Relaxed structures: Pnma CaTiO3(010) on P4/nmm WO3(001)

1 cell of CaTiO3(010) on 1 of WO3(001), with [100] along [100]; the film is strained by −1.1% and −2.6% in the plane and +1.4% along its normal. The learned potential PET-MAD placed the film on the substrate, for up to three pairs of terminations. DFT then relaxed up to 6 Å on each side of the interface, with the rest of the substrate held and the rest of the film rigid, and the same atoms of each slab alone.

The interface (10 Ca, 66 O, 10 Ti and 12 W atoms), relaxed in r2SCAN+rVV10:
98
Lattice="5.3025 0 0 0 5.3025 0 0 0 57.6" pbc="T T F"
O 0 2.65 7.287
W 0.006 2.653 8.972
O 1.351 1.299 9.247
O 3.949 1.298 9.248
O 1.346 4.006 9.237
O 3.942 3.998 9.237
W 2.656 0.001 9.663
O 5.3 2.655 11.295
O 2.653 5.3 11.381
W 0 2.651 13.049
O 1.326 1.326 13.306
O 3.977 1.326 13.306
O 1.326 3.977 13.306
O 3.977 3.977 13.306
W 2.651 0 13.562
O 0 2.651 15.217
O 2.651 0 15.316
W 0 2.651 16.97
O 1.326 1.326 17.226
O 3.977 1.326 17.226
O 1.326 3.977 17.226
O 3.977 3.977 17.226
W 2.651 0 17.483
O 0 2.651 19.137
O 2.651 0 19.236
W 0 2.651 20.89
O 1.326 1.326 21.147
O 3.977 1.326 21.147
O 1.326 3.977 21.147
O 3.977 3.977 21.147
W 2.651 0 21.403
O 0 2.651 23.057
O 2.651 0 23.156
W 0 2.651 24.81
O 1.326 1.326 25.067
O 3.977 1.326 25.067
O 1.326 3.977 25.067
O 3.977 3.977 25.067
W 2.649 0 25.349
O 0.032 2.648 26.988
O 2.641 5.3 27.103
W 0.003 2.646 28.71
O 1.312 1.339 29.122
O 4.014 1.345 29.143
O 4.001 3.95 29.066
O 1.299 3.942 29.207
W 2.654 5.297 29.355
O 2.716 5.292 31.071
O 1.123 1.521 32.704
O 3.91 3.392 32.699
Ca 4.133 1.148 32.784
Ca 1.561 3.772 32.779
O 2.872 0.051 34.316
O 0.245 4.825 34.338
Ti 1.306 1.152 34.528
Ti 3.99 3.756 34.533
O 4.99 2.166 34.915
O 2.348 2.721 34.851
Ca 3.734 1.14 36.544
Ca 1.098 3.753 36.527
O 1.383 0.755 36.552
O 4.029 4.145 36.552
O 5.033 2.207 38.159
O 2.383 2.685 38.156
Ti 1.294 1.123 38.451
Ti 3.946 3.774 38.45
O 2.856 0.036 38.744
O 0.203 4.863 38.748
Ca 4.143 1.09 40.383
O 1.205 1.512 40.384
O 3.854 3.395 40.383
Ca 1.49 3.812 40.383
O 2.856 0.035 42.022
O 0.204 4.863 42.02
Ti 1.294 1.123 42.314
Ti 3.945 3.772 42.314
O 5.034 2.208 42.608
O 2.385 2.684 42.613
O 1.382 0.733 44.247
Ca 3.747 1.153 44.247
Ca 1.097 3.737 44.246
O 4.037 4.152 44.247
O 2.403 2.672 45.849
O 5.054 2.214 45.85
Ti 1.269 1.112 46.142
Ti 3.922 3.775 46.142
O 2.867 0.031 46.469
O 0.216 4.855 46.47
O 1.218 1.533 48.079
O 3.869 3.353 48.078
Ca 4.117 1.03 48.198
Ca 1.466 3.858 48.196
O 0.072 4.943 49.74
O 2.724 5.242 49.739
Ti 1.36 1.215 49.904
Ti 4.011 3.673 49.902
O 5.042 2.226 50.28
O 2.391 2.657 50.285

The strained slab of Pnma CaTiO3(010) alone (10 Ca, 30 O and 10 Ti atoms), relaxed in r2SCAN+rVV10:
50
Lattice="5.3025 0 0 0 5.3025 0 0 0 30.72" pbc="T T F"
O 1.216 1.389 6.541
O 3.867 3.471 6.541
Ca 4.169 1.192 6.723
Ca 1.516 3.667 6.723
O 2.925 0.066 8.242
O 0.273 4.796 8.241
Ti 1.339 1.095 8.44
Ti 3.989 3.763 8.44
O 5.002 2.148 8.711
O 2.351 2.714 8.711
O 1.396 0.744 10.41
Ca 3.773 1.125 10.434
Ca 1.122 3.735 10.433
O 4.049 4.116 10.411
O 5.056 2.19 12.042
O 2.406 2.667 12.038
Ti 1.317 1.105 12.334
Ti 3.969 3.756 12.333
O 2.879 0.018 12.627
O 0.226 4.845 12.631
Ca 4.166 1.073 14.265
O 1.228 1.494 14.267
O 3.877 3.377 14.266
Ca 1.513 3.795 14.266
O 2.879 0.017 15.904
O 0.227 4.845 15.903
Ti 1.317 1.105 16.197
Ti 3.968 3.755 16.197
O 5.057 2.191 16.491
O 2.408 2.666 16.496
O 1.405 0.715 18.13
Ca 3.77 1.135 18.129
Ca 1.121 3.719 18.129
O 4.06 4.134 18.13
O 5.077 2.196 19.733
O 2.426 2.654 19.731
Ti 1.292 1.094 20.024
Ti 3.945 3.757 20.025
O 2.89 0.013 20.352
O 0.239 4.837 20.353
O 1.241 1.515 21.962
O 3.892 3.335 21.961
Ca 4.14 1.013 22.081
Ca 1.489 3.84 22.079
O 0.095 4.925 23.622
O 2.747 5.225 23.621
Ti 1.383 1.197 23.786
Ti 4.034 3.655 23.785
O 5.065 2.209 24.163
O 2.414 2.64 24.168

The interface (10 Ca, 66 O, 10 Ti and 12 W atoms), relaxed in r2SCAN+rVV10:
98
Lattice="5.3025 0 0 0 5.3025 0 0 0 57.6" pbc="T T F"
O 0 2.65 7.196
W 0.006 2.653 8.88
O 1.346 4.006 9.145
O 3.942 3.998 9.145
O 1.351 1.299 9.155
O 3.949 1.298 9.157
W 2.656 0.001 9.571
O 5.3 2.655 11.203
O 2.653 5.3 11.289
W 0 2.651 12.958
O 1.326 1.326 13.214
O 3.977 1.326 13.214
O 1.326 3.977 13.214
O 3.977 3.977 13.214
W 2.651 0 13.471
O 0 2.651 15.125
O 2.651 0 15.224
W 0 2.651 16.878
O 1.326 1.326 17.135
O 3.977 1.326 17.135
O 1.326 3.977 17.135
O 3.977 3.977 17.135
W 2.651 0 17.391
O 0 2.651 19.045
O 2.651 0 19.144
W 0 2.651 20.798
O 1.326 1.326 21.055
O 3.977 1.326 21.055
O 1.326 3.977 21.055
O 3.977 3.977 21.055
W 2.651 0 21.312
O 0 2.651 22.966
O 2.651 0 23.065
W 0 2.651 24.719
O 1.326 1.326 24.975
O 3.977 1.326 24.975
O 1.326 3.977 24.975
O 3.977 3.977 24.975
W 2.651 0.003 25.26
O 0.008 2.612 26.896
O 2.649 0.021 27.012
W 5.302 2.67 28.618
O 1.305 3.963 28.978
O 3.996 3.956 28.967
O 4.008 1.348 29.06
O 1.305 1.357 29.079
W 2.65 0.019 29.264
O 2.669 5.205 30.969
O 3.782 3.138 32.681
O 1.121 3.506 32.713
Ti 2.719 4.58 33.009
Ti 0.055 2.076 33.136
O 4.077 0.557 33.312
O 1.407 0.815 33.311
Ca 2.811 1.93 34.83
Ca 0.178 4.739 34.83
O 5.217 2.442 34.933
O 2.58 4.246 34.91
O 4.218 0.444 36.537
O 1.56 0.917 36.534
Ti 2.629 4.654 36.83
Ti 5.276 1.999 36.881
O 3.749 3.096 37.158
O 1.099 3.559 37.158
O 0.081 1.618 38.766
Ca 2.446 2.038 38.766
Ca 5.099 4.622 38.765
O 2.736 5.037 38.767
O 3.732 3.092 40.405
O 1.081 3.57 40.402
Ti 5.295 2.008 40.697
Ti 2.644 4.659 40.697
O 4.205 0.445 40.995
O 1.554 0.921 40.99
Ca 2.842 1.975 42.629
O 5.206 2.397 42.63
O 2.553 4.28 42.63
Ca 0.189 4.697 42.63
O 4.205 0.445 44.267
O 1.555 0.92 44.268
Ti 5.295 2.007 44.561
Ti 2.644 4.657 44.561
O 3.733 3.093 44.855
O 1.083 3.569 44.86
O 0.077 1.644 46.474
Ca 2.448 2.025 46.46
Ca 5.1 4.64 46.46
O 2.731 5.022 46.474
O 3.681 3.055 48.174
O 1.029 3.611 48.175
Ti 0.006 2 48.451
Ti 2.66 4.667 48.451
O 4.239 0.402 48.652
O 1.586 0.958 48.655
Ca 2.84 2.097 50.166
Ca 0.191 4.567 50.165
O 5.185 2.295 50.344
O 2.535 4.372 50.345

The strained slab of Pnma CaTiO3(010) alone (10 Ca, 30 O and 10 Ti atoms), relaxed in r2SCAN+rVV10:
50
Lattice="5.3025 0 0 0 5.3025 0 0 0 30.72" pbc="T T F"
O 3.757 3.131 6.547
O 1.105 3.56 6.544
Ti 0.075 2.118 6.921
Ti 2.725 4.575 6.922
O 4.088 0.546 7.094
O 1.436 0.841 7.095
Ca 2.833 1.93 8.624
Ca 0.181 4.762 8.624
O 5.241 2.44 8.748
O 2.588 4.252 8.748
O 4.236 0.456 10.358
O 1.585 0.934 10.361
Ti 5.285 2.014 10.686
Ti 2.634 4.675 10.685
O 3.772 3.118 10.988
O 1.121 3.574 10.99
O 0.096 1.635 12.59
Ca 2.462 2.055 12.589
Ca 5.114 4.639 12.589
O 2.752 5.054 12.59
O 3.747 3.11 14.229
O 1.097 3.587 14.226
Ti 0.009 2.025 14.521
Ti 2.66 4.676 14.52
O 4.22 0.463 14.818
O 1.57 0.938 14.814
Ca 2.858 1.993 16.452
O 5.222 2.414 16.454
O 2.568 4.297 16.453
Ca 0.204 4.715 16.453
O 4.221 0.463 18.09
O 1.57 0.937 18.091
Ti 0.008 2.025 18.384
Ti 2.66 4.675 18.384
O 3.748 3.111 18.678
O 1.099 3.586 18.683
O 0.092 1.661 20.297
Ca 2.463 2.043 20.284
Ca 5.116 4.658 20.283
O 2.747 5.04 20.298
O 3.697 3.072 21.997
O 1.044 3.628 21.998
Ti 0.022 2.017 22.274
Ti 2.675 4.685 22.274
O 4.255 0.419 22.476
O 1.602 0.976 22.478
Ca 2.856 2.114 23.99
Ca 0.206 4.585 23.988
O 5.2 2.312 24.168
O 2.55 4.39 24.169
